Relaxed structures: CdPSe3 on WSTe

In the stack, the two sheets are strained by up to about 3% to share a cell.

The stack (Cd14P14S27Se42Te27W27), relaxed in r2SCAN+rVV10:
151
Lattice="17.3337 0 0 -8.6669 15.0115 0 0 0 24.6845" pbc="T T F"
S 1.927 0.001 6.993
S 7.703 -0.001 6.995
S 13.481 0 6.995
S -0.965 1.669 6.994
S 4.815 1.667 6.995
S 10.594 1.668 6.994
S 1.925 3.337 6.995
S 7.704 3.335 6.992
S 13.482 3.336 6.995
S -0.963 5.003 6.995
S 4.814 5.004 6.994
S 10.593 5.005 6.992
S -3.852 6.671 6.995
S 1.927 6.672 6.994
S 7.702 6.673 6.993
S -0.963 8.339 6.993
S 4.816 8.341 6.995
S 10.593 8.34 6.994
S -3.852 10.007 6.995
S 1.926 10.009 6.993
S 7.704 10.007 6.995
S -6.739 11.675 6.994
S -0.965 11.676 6.994
S 4.815 11.675 6.995
S -3.851 13.344 6.995
S 1.925 13.344 6.995
S 7.703 13.342 6.992
W -0.001 0 8.47
W 5.778 -0.001 8.478
W 11.556 0 8.477
W 2.889 1.67 8.475
W 8.668 1.666 8.474
W 14.442 1.668 8.476
W -0.001 3.335 8.476
W 5.777 3.335 8.474
W 11.556 3.337 8.473
W -2.888 5.004 8.478
W 2.889 5.004 8.476
W 8.665 5.004 8.471
W 0.002 6.67 8.473
W 5.775 6.672 8.476
W 11.556 6.674 8.475
W -2.889 8.338 8.475
W 2.89 8.342 8.474
W 8.667 8.339 8.476
W -5.777 10.007 8.476
W -0.001 10.008 8.472
W 5.779 10.008 8.478
W -2.891 11.675 8.477
W 2.889 11.678 8.475
W 8.669 11.674 8.473
W -5.777 13.345 8.474
W -0.001 13.343 8.477
W 5.777 13.343 8.475
Te 1.922 0.003 10.371
Te 7.705 -0.001 10.383
Te 4.815 1.668 10.38
Te 10.595 1.672 10.377
Te 16.367 1.664 10.376
Te 1.923 3.337 10.381
Te 7.706 3.332 10.369
Te 13.48 3.338 10.381
Te -0.959 5.003 10.382
Te 4.815 5.001 10.38
Te 10.589 5.007 10.37
Te -3.851 6.67 10.381
Te 1.929 6.676 10.375
Te 7.7 6.668 10.375
Te -0.958 8.336 10.371
Te 4.815 8.343 10.382
Te 10.591 8.34 10.381
Te -3.851 10.004 10.379
Te 1.923 10.012 10.373
Te 7.707 10.007 10.38
Te -6.737 11.678 10.376
Te -0.967 11.672 10.378
Te 4.815 11.677 10.382
Te -3.853 13.344 10.383
Te 1.923 13.344 10.38
Te 7.707 13.341 10.369
Te 4.815 15.009 10.381
Se 6.018 0.232 14.131
Se 9.781 0.791 14.139
Se 13.611 1.628 14.133
Se -0.168 2.383 14.143
Se 3.592 2.935 14.135
Se 7.414 3.778 14.146
Se 10.973 4.517 14.148
Se -2.602 5.083 14.134
Se 1.222 5.914 14.142
Se 4.781 6.665 14.14
Se 8.551 7.229 14.144
Se 12.368 8.065 14.137
Se -1.414 8.815 14.142
Se 2.355 9.365 14.137
Se 6.175 10.205 14.136
Se 9.728 10.955 14.137
Se -3.835 11.518 14.135
Se -0.01 12.354 14.133
Se 3.542 13.101 14.136
Se 7.302 13.662 14.15
Se -6.201 14.491 14.146
P 4.026 0.884 14.782
P 15.168 3.031 14.781
P 8.979 5.175 14.783
P 2.787 7.316 14.782
P -3.406 9.465 14.783
P 7.737 11.606 14.782
P 1.548 13.752 14.783
Cd 0.309 0.17 15.858
Cd 11.454 2.315 15.857
Cd 5.262 4.46 15.857
Cd -0.928 6.602 15.856
Cd 10.215 8.747 15.857
Cd 4.026 10.894 15.856
Cd -2.166 13.037 15.855
Cd 7.739 1.599 15.975
Cd 1.547 3.744 15.973
Cd 12.692 5.889 15.973
Cd 6.501 8.033 15.974
Cd 0.31 10.178 15.974
Cd -5.879 12.323 15.973
Cd 5.262 14.467 15.973
P 4.024 0.884 17.041
P 15.168 3.029 17.042
P 8.978 5.175 17.043
P 2.787 7.318 17.043
P -3.405 9.463 17.042
P 7.737 11.607 17.043
P 1.549 13.752 17.042
Se 11.776 0.141 17.68
Se 15.6 0.979 17.68
Se 2.032 1.536 17.679
Se 5.584 2.285 17.679
Se 9.407 3.123 17.681
Se 13.175 3.68 17.68
Se -0.607 4.43 17.682
Se 3.219 5.267 17.682
Se 6.985 5.826 17.68
Se 10.538 6.573 17.682
Se -2.972 7.412 17.68
Se 0.794 7.971 17.678
Se 4.347 8.718 17.68
Se 8.171 9.555 17.68
Se -5.398 10.114 17.679
Se -1.845 10.863 17.679
Se 1.979 11.7 17.679
Se 5.746 12.258 17.682
Se 9.298 13.007 17.679
Se -4.209 13.846 17.68
Se -0.443 14.402 17.68
